Relaxed structures from a DFT study of an N vacancy near the interface of pseudomorphic Al0.25Ga0.75N on GaN(0001)

They can include metastable forms and reference structures, such as a clean host or a free molecule. Learned potentials proposed many of the starting structures, and made any amorphous part.

A periodic cell (Al20Ga140N159, charge -2, net moment 1 μB), relaxed in HSE06:
319
Lattice="12.7344 0 0 0 11.0283 0 0 0 25.7721" pbc="T T T"
N 3.174 1.838 0.657
N 6.356 1.835 0.709
N 9.537 1.831 0.672
N 12.723 1.834 0.705
N 1.581 4.59 0.703
N 4.764 4.589 0.699
N 7.944 4.59 0.713
N 11.133 4.588 0.706
N 3.172 7.349 0.698
N 6.356 7.348 0.664
N 9.54 7.349 0.712
N 12.729 7.345 0.658
N 1.584 10.102 0.708
N 4.763 10.104 0.706
N 7.95 10.102 0.711
N 11.131 10.099 0.713
Ga 1.587 0.919 1.325
Ga 4.758 0.919 1.328
Ga 7.951 0.916 1.335
Ga 11.129 0.915 1.33
Ga 3.173 3.667 1.328
Ga 6.353 3.672 1.343
Ga 9.541 3.666 1.331
Ga 12.724 3.671 1.338
Ga 1.579 6.43 1.328
Ga 4.768 6.431 1.324
Ga 7.943 6.432 1.333
Ga 11.14 6.43 1.327
Ga 3.174 9.184 1.34
Ga 6.356 9.18 1.331
Ga 9.541 9.184 1.347
Ga 12.727 9.177 1.329
N 1.59 0.919 3.285
N 4.768 0.919 3.287
N 7.955 0.918 3.292
N 11.136 0.918 3.289
N 3.179 3.673 3.287
N 6.362 3.675 3.296
N 9.546 3.672 3.289
N 12.73 3.675 3.294
N 1.586 6.433 3.287
N 4.773 6.433 3.285
N 7.953 6.433 3.29
N 11.141 6.433 3.287
N 3.18 9.188 3.294
N 6.363 9.187 3.289
N 9.546 9.189 3.3
N 12.73 9.185 3.288
Ga 3.179 1.837 3.928
Ga 6.362 1.836 3.928
Ga 9.547 1.837 3.931
Ga 12.731 1.836 3.925
Ga 1.588 4.594 3.925
Ga 4.77 4.595 3.926
Ga 7.956 4.594 3.927
Ga 11.138 4.594 3.925
Ga 3.18 7.35 3.925
Ga 9.548 7.349 3.928
Ga 6.363 7.351 3.93
Ga 12.731 7.351 3.93
Ga 1.587 10.109 3.924
Ga 4.772 10.109 3.926
Ga 7.954 10.108 3.93
Ga 11.14 10.108 3.928
N 0 1.84 5.883
N 3.185 1.84 5.884
N 6.369 1.84 5.885
N 9.552 1.84 5.886
N 1.593 4.598 5.883
N 4.777 4.598 5.883
N 7.961 4.597 5.884
N 11.143 4.597 5.883
N 0.001 7.355 5.886
N 3.185 7.354 5.883
N 6.369 7.355 5.885
N 9.552 7.354 5.885
N 1.592 10.112 5.881
N 4.777 10.112 5.883
N 7.96 10.111 5.887
N 11.144 10.112 5.885
Ga 1.592 0.921 6.521
Ga 4.777 0.921 6.522
Ga 7.961 0.921 6.525
Ga 11.144 0.921 6.524
Ga 0.002 3.678 6.521
Ga 3.185 3.679 6.521
Ga 6.37 3.678 6.522
Ga 9.553 3.678 6.524
Ga 1.594 6.436 6.521
Ga 4.777 6.436 6.521
Ga 7.962 6.435 6.524
Ga 11.144 6.435 6.522
Ga 0.001 9.194 6.523
Ga 3.185 9.194 6.521
Ga 6.369 9.193 6.524
Ga 9.553 9.192 6.525
N 1.597 0.924 8.476
N 4.784 0.924 8.477
N 7.968 0.924 8.482
N 11.149 0.924 8.481
N 0.008 3.681 8.48
N 3.192 3.681 8.477
N 6.378 3.681 8.481
N 9.559 3.68 8.48
N 1.599 6.44 8.478
N 4.784 6.44 8.476
N 7.968 6.438 8.48
N 11.149 6.438 8.478
N 0.006 9.198 8.479
N 3.19 9.199 8.479
N 6.375 9.196 8.48
N 9.559 9.195 8.485
Ga 0.007 1.842 9.118
Ga 3.19 1.841 9.112
Ga 6.375 1.842 9.119
Ga 9.56 1.844 9.122
Ga 1.601 4.602 9.115
Ga 4.785 4.602 9.112
Ga 7.971 4.601 9.121
Ga 11.15 4.601 9.118
Ga 0.005 7.36 9.113
Ga 3.193 7.36 9.113
Ga 6.377 7.358 9.116
Ga 9.56 7.356 9.122
Ga 1.597 10.117 9.119
Ga 4.784 10.116 9.118
Ga 7.966 10.115 9.122
Ga 11.151 10.117 9.124
N 0.01 1.845 11.075
N 3.193 1.841 11.064
N 6.379 1.842 11.076
N 9.564 1.847 11.079
N 1.609 4.608 11.071
N 4.792 4.607 11.067
N 7.979 4.604 11.079
N 11.153 4.605 11.074
N 0.005 7.364 11.066
N 3.2 7.365 11.067
N 6.383 7.361 11.07
N 9.565 7.357 11.08
N 1.597 10.123 11.077
N 4.79 10.12 11.075
N 7.969 10.118 11.079
N 11.155 10.122 11.083
Ga 1.601 0.932 11.723
Ga 4.784 0.929 11.716
Ga 7.974 0.928 11.72
Ga 11.156 0.932 11.729
Ga 0.013 3.685 11.701
Ga 3.205 3.679 11.697
Ga 6.384 3.684 11.702
Ga 9.57 3.683 11.727
Ga 4.79 6.445 11.709
Ga 7.972 6.443 11.719
Ga 11.158 6.439 11.723
Ga 1.602 6.454 11.698
Ga 0.01 9.198 11.721
Ga 3.193 9.205 11.704
Ga 6.379 9.197 11.717
Ga 9.563 9.197 11.711
N 3.221 3.643 13.645
N 0.027 3.693 13.644
N 6.393 3.684 13.647
N 1.579 6.487 13.647
N 4.759 0.948 13.675
N 8.005 0.943 13.68
N 1.626 0.956 13.685
N 11.135 0.953 13.692
N 9.581 3.652 13.69
N 11.192 6.449 13.684
N 4.822 6.465 13.667
N 7.948 6.46 13.679
N 0.013 9.169 13.68
N 3.193 9.215 13.651
N 6.38 9.165 13.678
N 9.567 9.194 13.66
Ga 1.636 4.624 14.232
Ga 6.381 1.85 14.296
Al 9.566 1.846 14.29
Ga 0.016 1.876 14.329
Al 3.195 1.85 14.279
Ga 4.801 4.606 14.283
Ga 7.981 4.602 14.298
Ga 11.184 4.595 14.327
Al 0.015 7.364 14.281
Ga 3.201 7.376 14.285
Al 6.385 7.361 14.28
Ga 9.575 7.354 14.308
Ga 1.601 10.13 14.307
Ga 4.787 10.122 14.296
Ga 7.977 10.113 14.301
Ga 11.155 10.12 14.304
N 1.663 4.642 16.142
N 3.185 1.848 16.17
N 9.555 1.839 16.177
N 4.845 4.597 16.231
N 7.955 4.581 16.247
N 0.009 7.36 16.172
N 3.213 7.429 16.235
N 6.388 7.361 16.172
N 4.756 10.109 16.249
N 0.007 1.94 16.302
N 6.375 1.879 16.25
N 11.235 4.558 16.297
N 9.58 7.373 16.264
N 1.619 10.124 16.265
N 8.003 10.089 16.256
N 11.12 10.1 16.253
Ga 3.223 3.687 16.834
Al 6.388 3.685 16.85
Ga 1.618 6.473 16.836
Ga 4.796 6.454 16.846
Ga 4.766 0.939 16.856
Ga 7.971 0.923 16.86
Ga 11.14 0.936 16.874
Ga 1.584 0.966 16.895
Ga 9.575 3.664 16.87
Al 0.16 3.775 16.911
Ga 7.968 6.436 16.858
Ga 11.182 6.41 16.896
Ga 0.003 9.186 16.863
Al 3.186 9.223 16.854
Ga 6.373 9.188 16.855
Al 9.565 9.179 16.86
N 6.351 3.675 18.738
N 9.539 9.122 18.749
N 3.162 9.241 18.743
N 4.706 0.945 18.81
N 7.948 0.907 18.815
N 11.02 0.852 18.807
N 1.514 1.026 18.845
N 3.235 3.643 18.78
N 9.458 3.599 18.804
N 11.208 6.316 18.846
N 7.92 6.439 18.813
N 1.597 6.522 18.78
N 4.81 6.47 18.801
N 12.715 9.132 18.815
N 6.351 9.15 18.81
Ga 1.489 4.554 19.146
Ga 6.335 1.846 19.407
Al 9.507 1.808 19.412
Al 3.133 1.865 19.402
Ga 4.773 4.604 19.404
Ga 7.926 4.581 19.415
Al 0.004 7.311 19.404
Ga 9.578 7.28 19.416
Ga 3.185 7.393 19.404
Al 6.367 7.352 19.409
Ga 4.755 10.12 19.411
Ga 7.961 10.074 19.411
Ga 11.112 10.061 19.418
Ga 1.55 10.153 19.41
Ga 12.499 1.998 19.471
Ga 11.188 4.304 19.468
N 3.16 1.83 21.295
N 9.523 1.821 21.309
N 1.503 4.548 21.259
N 6.356 7.346 21.3
N 12.717 7.34 21.297
N 12.704 1.837 21.439
N 6.344 1.869 21.369
N 4.784 4.575 21.366
N 7.898 4.566 21.378
N 11.132 4.566 21.434
N 3.172 7.384 21.364
N 9.536 7.371 21.374
N 1.607 10.082 21.368
N 4.728 10.087 21.371
N 7.976 10.076 21.372
N 11.089 10.066 21.38
Ga 3.129 3.675 21.915
Ga 1.565 6.395 21.914
Ga 1.576 0.912 21.967
Ga 4.741 0.923 21.964
Ga 7.94 0.91 21.97
Ga 11.104 0.897 21.988
Al 6.338 3.669 21.97
Ga 9.518 3.651 21.987
Al 12.709 3.659 21.96
Ga 4.766 6.432 21.963
Ga 7.937 6.424 21.972
Ga 11.136 6.421 21.968
Al 3.164 9.182 21.963
Ga 6.349 9.174 21.969
Al 9.533 9.169 21.972
Ga 12.721 9.165 21.966
N 1.616 0.928 23.933
N 4.724 0.933 23.925
N 7.973 0.928 23.93
N 11.083 0.923 23.946
N 3.16 3.633 23.897
N 9.526 3.622 23.945
N 6.347 3.668 23.865
N 12.724 3.67 23.867
N 1.545 6.437 23.896
N 4.797 6.447 23.923
N 7.909 6.444 23.932
N 11.163 6.449 23.935
N 6.351 9.143 23.928
N 12.722 9.141 23.927
N 3.169 9.183 23.86
N 9.533 9.178 23.868
Al 3.166 1.838 24.524
Ga 6.349 1.835 24.526
Al 9.53 1.826 24.546
Ga 12.72 1.834 24.516
Ga 1.573 4.586 24.517
Ga 4.754 4.584 24.512
Ga 7.934 4.584 24.531
Ga 11.133 4.584 24.517
Ga 3.164 7.346 24.51
Al 6.352 7.345 24.535
Ga 9.538 7.346 24.529
Al 12.727 7.34 24.524
Ga 1.583 10.1 24.525
Ga 4.754 10.101 24.523
Ga 7.948 10.097 24.528
Ga 11.124 10.091 24.53

A periodic cell (Al40Ga280N319, charge +3), relaxed in HSE06:
639
Lattice="12.7344 11.0283 0 -12.7344 11.0283 0 0 0 25.7721" pbc="T T T"
N -0.001 1.843 0.717
N -4.777 4.594 0.719
N -1.589 4.593 0.717
N 1.586 4.593 0.717
N 4.775 4.594 0.719
N -6.367 7.352 0.669
N -3.184 7.353 0.719
N -0.001 7.351 0.677
N 3.182 7.353 0.719
N 6.365 7.352 0.669
N -11.142 10.11 0.718
N -7.962 10.109 0.714
N -4.774 10.108 0.713
N -1.595 10.107 0.714
N 1.592 10.107 0.714
N 4.772 10.108 0.713
N 7.96 10.109 0.715
N 11.14 10.11 0.718
N -9.553 12.867 0.677
N -6.369 12.869 0.714
N -3.185 12.866 0.667
N -0.001 12.868 0.711
N 3.183 12.866 0.667
N 6.367 12.869 0.714
N 9.55 12.867 0.677
N -4.78 15.622 0.712
N -1.591 15.623 0.71
N 1.589 15.623 0.71
N 4.777 15.622 0.712
N -3.185 18.384 0.712
N -0.001 18.382 0.668
N 3.183 18.384 0.712
Ga -4.783 6.437 1.348
Ga 4.781 6.437 1.348
Ga -6.368 9.184 1.342
Ga -0.001 9.188 1.347
Ga 6.365 9.184 1.342
Ga -7.962 11.949 1.347
Ga 7.96 11.949 1.347
Ga -4.77 11.95 1.341
Ga -1.598 11.952 1.34
Ga 1.595 11.952 1.34
Ga 4.768 11.95 1.341
Ga -3.184 14.699 1.339
Ga 3.182 14.699 1.339
Ga -4.781 17.464 1.341
Ga -1.588 17.463 1.34
Ga 1.586 17.463 1.34
Ga 4.779 17.464 1.341
Ga -0.001 20.21 1.347
Ga -3.186 3.67 1.351
Ga -0.001 3.676 1.368
Ga 3.183 3.671 1.351
Ga -1.589 6.437 1.351
Ga 1.586 6.437 1.351
Ga -9.551 9.189 1.358
Ga -3.185 9.192 1.358
Ga 3.182 9.192 1.358
Ga 9.548 9.189 1.358
Ga -11.138 11.949 1.351
Ga 11.136 11.949 1.351
Ga -6.366 14.704 1.357
Ga -0.001 14.705 1.351
Ga 6.364 14.704 1.357
N -3.183 3.674 3.302
N -0.001 3.676 3.313
N 3.181 3.675 3.302
N -4.778 6.434 3.3
N -1.591 6.433 3.302
N 1.588 6.433 3.302
N 4.775 6.434 3.3
N -9.553 9.191 3.305
N -6.369 9.188 3.295
N -3.185 9.189 3.305
N -0.001 9.187 3.299
N 3.182 9.189 3.305
N 6.366 9.188 3.295
N 9.55 9.191 3.305
N -11.143 11.95 3.302
N -7.963 11.949 3.299
N -4.775 11.948 3.294
N -1.595 11.948 3.293
N 1.592 11.948 3.293
N 4.773 11.948 3.294
N 7.961 11.949 3.299
N 11.141 11.95 3.302
N -6.369 14.705 3.305
N -3.185 14.702 3.293
N -0.001 14.704 3.3
N 3.183 14.702 3.293
N 6.367 14.705 3.305
N -4.778 17.463 3.294
N -1.591 17.463 3.293
N 1.589 17.463 3.293
N 4.776 17.463 3.294
N -0.001 20.217 3.299
Ga -0.001 1.837 3.944
Ga -4.776 4.596 3.938
Ga -1.594 4.596 3.944
Ga 1.592 4.596 3.944
Ga 4.774 4.596 3.938
Ga -6.37 7.353 3.937
Ga -3.185 7.352 3.938
Ga -0.001 7.353 3.944
Ga 3.183 7.352 3.938
Ga 6.367 7.353 3.937
Ga -11.144 10.109 3.938
Ga -7.959 10.109 3.935
Ga -4.778 10.11 3.934
Ga -1.592 10.111 3.934
Ga 1.59 10.111 3.934
Ga 4.775 10.11 3.934
Ga 7.957 10.109 3.935
Ga 11.142 10.109 3.938
Ga -9.552 12.866 3.944
Ga -6.367 12.865 3.935
Ga -3.184 12.867 3.935
Ga -0.001 12.866 3.931
Ga 3.182 12.867 3.935
Ga 6.365 12.865 3.934
Ga 9.55 12.866 3.944
Ga -4.774 15.624 3.932
Ga -1.594 15.624 3.93
Ga 1.591 15.624 3.93
Ga 4.772 15.624 3.932
Ga -3.184 18.379 3.933
Ga -0.001 18.379 3.936
Ga 3.182 18.379 3.933
N -0.001 1.839 5.901
N -4.775 4.594 5.894
N -1.592 4.594 5.901
N 1.589 4.595 5.901
N 4.772 4.595 5.894
N -6.369 7.352 5.89
N -3.183 7.351 5.894
N -0.001 7.351 5.899
N 3.181 7.351 5.894
N 6.366 7.352 5.89
N -11.144 10.111 5.894
N -7.96 10.109 5.889
N -4.777 10.109 5.888
N -1.593 10.11 5.889
N 1.59 10.11 5.889
N 4.775 10.109 5.888
N 7.957 10.109 5.889
N 11.142 10.111 5.894
N -9.554 12.867 5.9
N -6.368 12.866 5.889
N -3.185 12.866 5.888
N -0.001 12.866 5.886
N 3.182 12.866 5.888
N 6.366 12.866 5.889
N 9.551 12.867 5.9
N -4.776 15.624 5.887
N -1.593 15.624 5.886
N 1.591 15.624 5.886
N 4.774 15.624 5.887
N -3.185 18.38 5.888
N -0.001 18.38 5.889
N 3.182 18.38 5.888
Ga -3.185 3.678 6.532
Ga -0.001 3.676 6.536
Ga 3.182 3.678 6.532
Ga -4.778 6.434 6.523
Ga -1.594 6.433 6.532
Ga 1.592 6.433 6.532
Ga 4.775 6.434 6.523
Ga -9.551 9.189 6.522
Ga -6.368 9.191 6.522
Ga -3.185 9.192 6.522
Ga -0.001 9.194 6.523
Ga 3.182 9.192 6.522
Ga 6.365 9.191 6.522
Ga 9.549 9.189 6.522
Ga -11.145 11.947 6.532
Ga -7.958 11.946 6.523
Ga -4.776 11.947 6.522
Ga -1.592 11.949 6.521
Ga 1.59 11.949 6.521
Ga 4.773 11.947 6.522
Ga 7.955 11.946 6.523
Ga 11.143 11.947 6.532
Ga -6.366 14.704 6.522
Ga -3.184 14.705 6.521
Ga -0.001 14.705 6.52
Ga 3.181 14.705 6.521
Ga 6.364 14.704 6.522
Ga -4.775 17.461 6.522
Ga -1.593 17.46 6.521
Ga 1.591 17.46 6.521
Ga 4.773 17.461 6.522
Ga -0.001 20.216 6.523
N -3.182 3.679 8.495
N -0.001 3.676 8.504
N 3.179 3.679 8.495
N -4.778 6.434 8.48
N -1.594 6.429 8.495
N 1.591 6.429 8.495
N 4.776 6.434 8.48
N -9.551 9.189 8.482
N -6.368 9.191 8.479
N -3.185 9.192 8.482
N -0.001 9.193 8.48
N 3.182 9.192 8.482
N 6.366 9.191 8.479
N 9.549 9.189 8.482
N -11.148 11.948 8.495
N -7.959 11.946 8.48
N -4.776 11.948 8.478
N -1.593 11.948 8.478
N 1.59 11.948 8.478
N 4.774 11.948 8.478
N 7.956 11.946 8.48
N 11.145 11.948 8.495
N -6.367 14.704 8.482
N -3.184 14.705 8.477
N -0.001 14.705 8.479
N 3.182 14.705 8.477
N 6.365 14.704 8.481
N -4.776 17.461 8.478
N -1.593 17.461 8.478
N 1.591 17.461 8.478
N 4.774 17.461 8.478
N -0.001 20.216 8.48
Ga -0.001 1.839 9.129
Ga -4.782 4.599 9.109
Ga -1.592 4.595 9.129
Ga 1.59 4.595 9.129
Ga 4.779 4.599 9.109
Ga -6.371 7.353 9.108
Ga -3.19 7.355 9.109
Ga -0.001 7.359 9.107
Ga 3.188 7.355 9.109
Ga 6.369 7.353 9.108
Ga -11.145 10.103 9.109
Ga -7.958 10.108 9.11
Ga -4.778 10.112 9.11
Ga -1.592 10.114 9.11
Ga 1.59 10.114 9.11
Ga 4.776 10.112 9.11
Ga 7.956 10.108 9.11
Ga 11.142 10.103 9.109
Ga -9.547 12.863 9.107
Ga -6.366 12.865 9.11
Ga -3.184 12.867 9.107
Ga -0.001 12.867 9.11
Ga 3.181 12.867 9.107
Ga 6.363 12.865 9.11
Ga 9.545 12.863 9.107
Ga -4.773 15.624 9.11
Ga -1.593 15.623 9.11
Ga 1.591 15.623 9.11
Ga 4.77 15.624 9.11
Ga -3.184 18.377 9.11
Ga -0.001 18.376 9.108
Ga 3.182 18.377 9.11
N -0.001 1.843 11.117
N -4.78 4.599 11.071
N -1.589 4.593 11.117
N 1.586 4.593 11.117
N 4.778 4.599 11.071
N -6.37 7.353 11.066
N -3.19 7.354 11.071
N -0.001 7.36 11.067
N 3.188 7.354 11.071
N 6.368 7.353 11.066
N -11.146 10.103 11.071
N -7.958 10.109 11.072
N -4.781 10.113 11.071
N -1.592 10.113 11.071
N 1.589 10.113 11.071
N 4.778 10.113 11.071
N 7.955 10.109 11.072
N 11.143 10.103 11.071
N -9.546 12.863 11.067
N -6.367 12.864 11.071
N -3.184 12.867 11.065
N -0.001 12.864 11.07
N 3.182 12.867 11.065
N 6.364 12.864 11.071
N 9.544 12.863 11.067
N -4.772 15.625 11.07
N -1.595 15.624 11.069
N 1.592 15.624 11.069
N 4.769 15.625 11.07
N -3.184 18.375 11.07
N -0.001 18.378 11.066
N 3.182 18.375 11.07
Ga -3.206 3.667 11.689
Ga -0.001 3.676 11.729
Ga 3.204 3.667 11.689
Ga -4.784 6.438 11.701
Ga 4.782 6.438 11.701
Ga -1.595 6.457 11.689
Ga 1.593 6.457 11.689
Ga -9.548 9.183 11.689
Ga -6.367 9.188 11.702
Ga -3.187 9.199 11.689
Ga -0.001 9.201 11.702
Ga 3.184 9.199 11.689
Ga 6.365 9.188 11.702
Ga 9.545 9.183 11.689
Ga -11.125 11.933 11.689
Ga -7.952 11.943 11.702
Ga 7.95 11.943 11.702
Ga 11.123 11.933 11.689
Ga -4.771 11.95 11.702
Ga -1.594 11.953 11.703
Ga 1.592 11.953 11.703
Ga 4.769 11.95 11.702
Ga -6.36 14.704 11.689
Ga -3.182 14.702 11.702
Ga -0.001 14.705 11.691
Ga 3.179 14.702 11.702
Ga 6.357 14.704 11.689
Ga -4.777 17.461 11.702
Ga -1.591 17.459 11.703
Ga 1.588 17.459 11.703
Ga 4.775 17.461 11.702
Ga -0.001 20.208 11.701
N -9.545 9.182 13.644
N -3.187 9.201 13.644
N 3.184 9.201 13.644
N 9.542 9.182 13.644
N -6.359 14.702 13.643
N -0.001 14.705 13.643
N 6.356 14.702 13.643
N -3.214 3.634 13.66
N 3.211 3.634 13.66
N -4.808 6.452 13.67
N -1.57 6.48 13.66
N 1.568 6.48 13.66
N 4.806 6.452 13.67
N -6.366 9.155 13.668
N -0.001 9.163 13.669
N 6.364 9.155 13.668
N -11.092 11.943 13.66
N 11.09 11.943 13.66
N -7.984 11.961 13.669
N -4.744 11.967 13.667
N -1.622 11.968 13.667
N 1.62 11.968 13.667
N 4.742 11.967 13.667
N 7.982 11.961 13.669
N -3.181 14.67 13.667
N 3.179 14.67 13.667
N -4.808 17.476 13.668
N -1.563 17.477 13.668
N 1.561 17.477 13.668
N 4.805 17.476 13.668
N -0.001 20.18 13.67
N -0.001 3.676 13.839
Ga -0.001 1.724 14.21
Ga -1.691 4.652 14.21
Ga 1.689 4.652 14.21
Ga -4.808 4.599 14.276
Ga 4.806 4.599 14.276
Al -6.374 7.354 14.265
Ga -3.204 7.379 14.276
Al -0.001 7.372 14.261
Ga 3.201 7.379 14.276
Al 6.372 7.354 14.265
Ga -11.132 10.079 14.276
Ga -7.957 10.104 14.277
Ga -4.778 10.116 14.277
Ga -1.595 10.119 14.278
Ga 1.592 10.119 14.278
Ga 4.776 10.116 14.277
Ga 7.954 10.104 14.277
Ga 11.129 10.079 14.276
Al -9.536 12.857 14.261
Ga -6.361 12.867 14.277
Al -3.182 12.869 14.266
Ga -0.001 12.872 14.279
Al 3.18 12.869 14.266
Ga 6.359 12.867 14.277
Al 9.534 12.857 14.261
Ga -4.768 15.621 14.278
Ga -1.589 15.621 14.279
Ga 1.587 15.621 14.279
Ga 4.765 15.621 14.278
Ga -3.186 18.372 14.278
Al -0.001 18.371 14.265
Ga 3.184 18.372 14.278
Al -0.001 3.676 16.072
N -0.001 1.841 16.218
N -4.81 4.578 16.242
N -1.59 4.594 16.218
N 1.587 4.594 16.218
N 4.808 4.578 16.242
N -6.37 7.353 16.166
N -3.187 7.391 16.242
N -0.001 7.351 16.167
N 3.184 7.391 16.242
N 6.367 7.353 16.165
N -11.112 10.088 16.242
N -7.99 10.092 16.24
N -4.748 10.094 16.239
N -1.622 10.093 16.24
N 1.619 10.093 16.24
N 4.745 10.094 16.239
N 7.987 10.092 16.24
N 11.109 10.088 16.242
N -9.554 12.867 16.167
N -6.369 12.901 16.239
N -3.184 12.867 16.165
N -0.001 12.902 16.239
N 3.182 12.867 16.165
N 6.367 12.901 16.239
N 9.551 12.867 16.167
N -4.804 15.605 16.238
N -1.562 15.606 16.239
N 1.559 15.606 16.239
N 4.802 15.605 16.238
N -3.185 18.412 16.239
N -0.001 18.379 16.165
N 3.183 18.412 16.239
Ga -3.199 3.664 16.815
Ga 3.196 3.664 16.815
Ga -4.791 6.442 16.834
Ga 4.788 6.442 16.834
Ga -1.589 6.452 16.815
Ga 1.587 6.452 16.815
Al -9.544 9.181 16.83
Ga -6.366 9.183 16.839
Al -3.186 9.203 16.83
Ga -0.001 9.197 16.839
Al 3.183 9.203 16.83
Ga 6.363 9.183 16.839
Al 9.541 9.181 16.83
Ga -11.126 11.94 16.815
Ga -7.956 11.945 16.839
Ga 7.954 11.945 16.839
Ga 11.124 11.94 16.815
Ga -4.765 11.954 16.839
Ga -1.598 11.957 16.84
Ga 1.596 11.957 16.84
Ga 4.763 11.954 16.839
Al -6.357 14.701 16.829
Ga -3.18 14.696 16.84
Al -0.001 14.705 16.837
Ga 3.177 14.696 16.84
Al 6.354 14.701 16.829
Ga -4.782 17.462 16.838
Ga -1.587 17.46 16.84
Ga 1.584 17.46 16.84
Ga 4.779 17.462 16.838
Ga -0.001 20.199 16.834
N -9.536 9.181 18.726
N -3.184 9.208 18.726
N 3.182 9.208 18.726
N 9.534 9.181 18.726
N -6.354 14.696 18.726
N -0.001 14.706 18.731
N 6.352 14.697 18.726
N -3.192 3.633 18.789
N 3.19 3.633 18.789
N -4.807 6.452 18.801
N -1.559 6.461 18.789
N 1.557 6.461 18.789
N 4.805 6.452 18.801
N -0.001 9.147 18.801
N -6.365 9.155 18.8
N 6.362 9.154 18.8
N -11.103 11.962 18.789
N -7.997 11.969 18.801
N -4.744 11.969 18.799
N -1.624 11.968 18.8
N 1.621 11.968 18.8
N 4.742 11.969 18.799
N 7.995 11.969 18.801
N 11.1 11.962 18.789
N -3.18 14.666 18.799
N 3.178 14.666 18.799
N -4.813 17.475 18.799
N -1.562 17.481 18.8
N 1.56 17.481 18.8
N 4.81 17.475 18.799
N -0.001 20.182 18.801
Ga -4.857 4.601 19.411
Ga 4.854 4.601 19.411
Al -6.378 7.358 19.407
Ga -3.228 7.42 19.412
Al -0.001 7.371 19.423
Ga 3.225 7.42 19.412
Al 6.376 7.358 19.407
Ga -11.108 10.036 19.411
Ga 11.106 10.036 19.411
Ga -7.957 10.103 19.409
Ga -4.776 10.119 19.409
Ga -1.596 10.119 19.409
Ga 1.593 10.119 19.409
Ga 4.773 10.12 19.409
Ga 7.955 10.103 19.409
Al -9.537 12.857 19.422
Ga -6.361 12.868 19.41
Al -3.181 12.868 19.406
Ga -0.001 12.879 19.407
Al 3.179 12.868 19.406
Ga 6.358 12.868 19.41
Al 9.534 12.857 19.422
Ga -4.765 15.617 19.408
Ga -1.583 15.617 19.407
Ga 1.581 15.617 19.407
Ga 4.763 15.617 19.408
Ga -3.189 18.371 19.408
Al -0.001 18.365 19.407
Ga 3.187 18.371 19.408
Ga -0.001 1.444 19.539
Ga -1.933 4.792 19.539
Ga 1.931 4.792 19.539
N -6.366 7.351 21.294
N -0.001 7.352 21.3
N 6.364 7.351 21.294
N -9.552 12.866 21.3
N -3.185 12.867 21.294
N 3.183 12.867 21.294
N 9.549 12.866 21.3
N -0.001 18.383 21.294
N -0.001 1.869 21.364
N -4.806 4.575 21.361
N -1.566 4.579 21.364
N 1.563 4.579 21.364
N 4.803 4.575 21.361
N -3.182 7.388 21.361
N 3.179 7.388 21.361
N -11.111 10.094 21.361
N -7.992 10.09 21.363
N -4.744 10.091 21.363
N -1.626 10.09 21.364
N 1.623 10.091 21.364
N 4.742 10.091 21.363
N 7.99 10.09 21.363
N 11.109 10.094 21.361
N -6.369 12.904 21.364
N -0.001 12.904 21.364
N 6.366 12.904 21.364
N -4.809 15.605 21.363
N -1.561 15.606 21.363
N 1.558 15.606 21.363
N 4.807 15.605 21.363
N -3.186 18.418 21.362
N 3.183 18.418 21.362
Ga -3.219 3.644 22.013
Ga 3.217 3.644 22.013
Al -0.001 3.676 21.971
Ga -4.791 6.442 21.983
Ga 4.789 6.442 21.983
Ga -1.582 6.48 22.013
Ga 1.579 6.48 22.013
Al -9.544 9.182 21.98
Ga -6.366 9.18 21.977
Al -3.186 9.201 21.98
Ga -0.001 9.201 21.981
Al 3.183 9.201 21.98
Ga 6.363 9.18 21.977
Al 9.542 9.182 21.98
Ga -11.098 11.933 22.013
Ga -7.951 11.942 21.982
Ga 7.949 11.942 21.982
Ga 11.096 11.933 22.013
Ga -4.764 11.953 21.976
Ga -1.6 11.958 21.975
Ga 1.597 11.958 21.975
Ga 4.761 11.953 21.976
Al -6.358 14.701 21.98
Ga -3.181 14.696 21.974
Al -0.001 14.705 21.974
Ga 3.179 14.695 21.974
Al 6.355 14.701 21.98
Ga -4.783 17.464 21.976
Ga -1.586 17.462 21.975
Ga 1.583 17.462 21.975
Ga 4.781 17.464 21.976
Ga -0.001 20.199 21.983
N -0.001 3.676 23.846
N -3.183 3.636 23.939
N 3.181 3.636 23.939
N -4.809 6.452 23.929
N -1.558 6.452 23.939
N 1.555 6.452 23.939
N 4.806 6.452 23.928
N -0.001 9.149 23.929
N -9.553 9.192 23.866
N -6.368 9.151 23.927
N -3.184 9.188 23.866
N 3.182 9.188 23.866
N 6.366 9.151 23.927
N 9.551 9.192 23.866
N -11.11 11.969 23.939
N -7.996 11.968 23.929
N -4.743 11.967 23.927
N -1.627 11.966 23.926
N 1.625 11.966 23.926
N 4.741 11.967 23.927
N 7.994 11.968 23.929
N 11.107 11.969 23.939
N -6.371 14.705 23.866
N -3.186 14.665 23.926
N -0.001 14.705 23.863
N 3.183 14.665 23.926
N 6.369 14.705 23.866
N -4.812 17.482 23.926
N -1.559 17.483 23.926
N 1.557 17.483 23.926
N 4.809 17.482 23.926
N -0.001 20.182 23.928
Ga -4.789 4.596 24.549
Ga 4.787 4.596 24.549
Al -6.371 7.353 24.547
Ga -3.192 7.363 24.549
Ga 3.189 7.363 24.549
Al 6.369 7.353 24.547
Ga -11.138 10.098 24.549
Ga -7.964 10.104 24.541
Ga -4.773 10.108 24.538
Ga -1.598 10.11 24.54
Ga 1.596 10.11 24.54
Ga 4.771 10.108 24.538
Ga 7.961 10.105 24.541
Ga 11.136 10.098 24.549
Ga -6.365 12.872 24.54
Al -3.184 12.867 24.544
Ga -0.001 12.873 24.535
Al 3.182 12.867 24.544
Ga 6.363 12.872 24.541
Ga -4.778 15.621 24.537
Ga -1.588 15.62 24.535
Ga 1.585 15.62 24.535
Ga 4.776 15.621 24.537
Ga -3.184 18.383 24.537
Al -0.001 18.377 24.546
Ga 3.182 18.383 24.537
Ga -0.001 1.844 24.55
Ga -1.588 4.592 24.55
Ga 1.585 4.592 24.55
Al -0.001 7.36 24.563
Al -9.545 12.862 24.563
Al 9.543 12.862 24.563
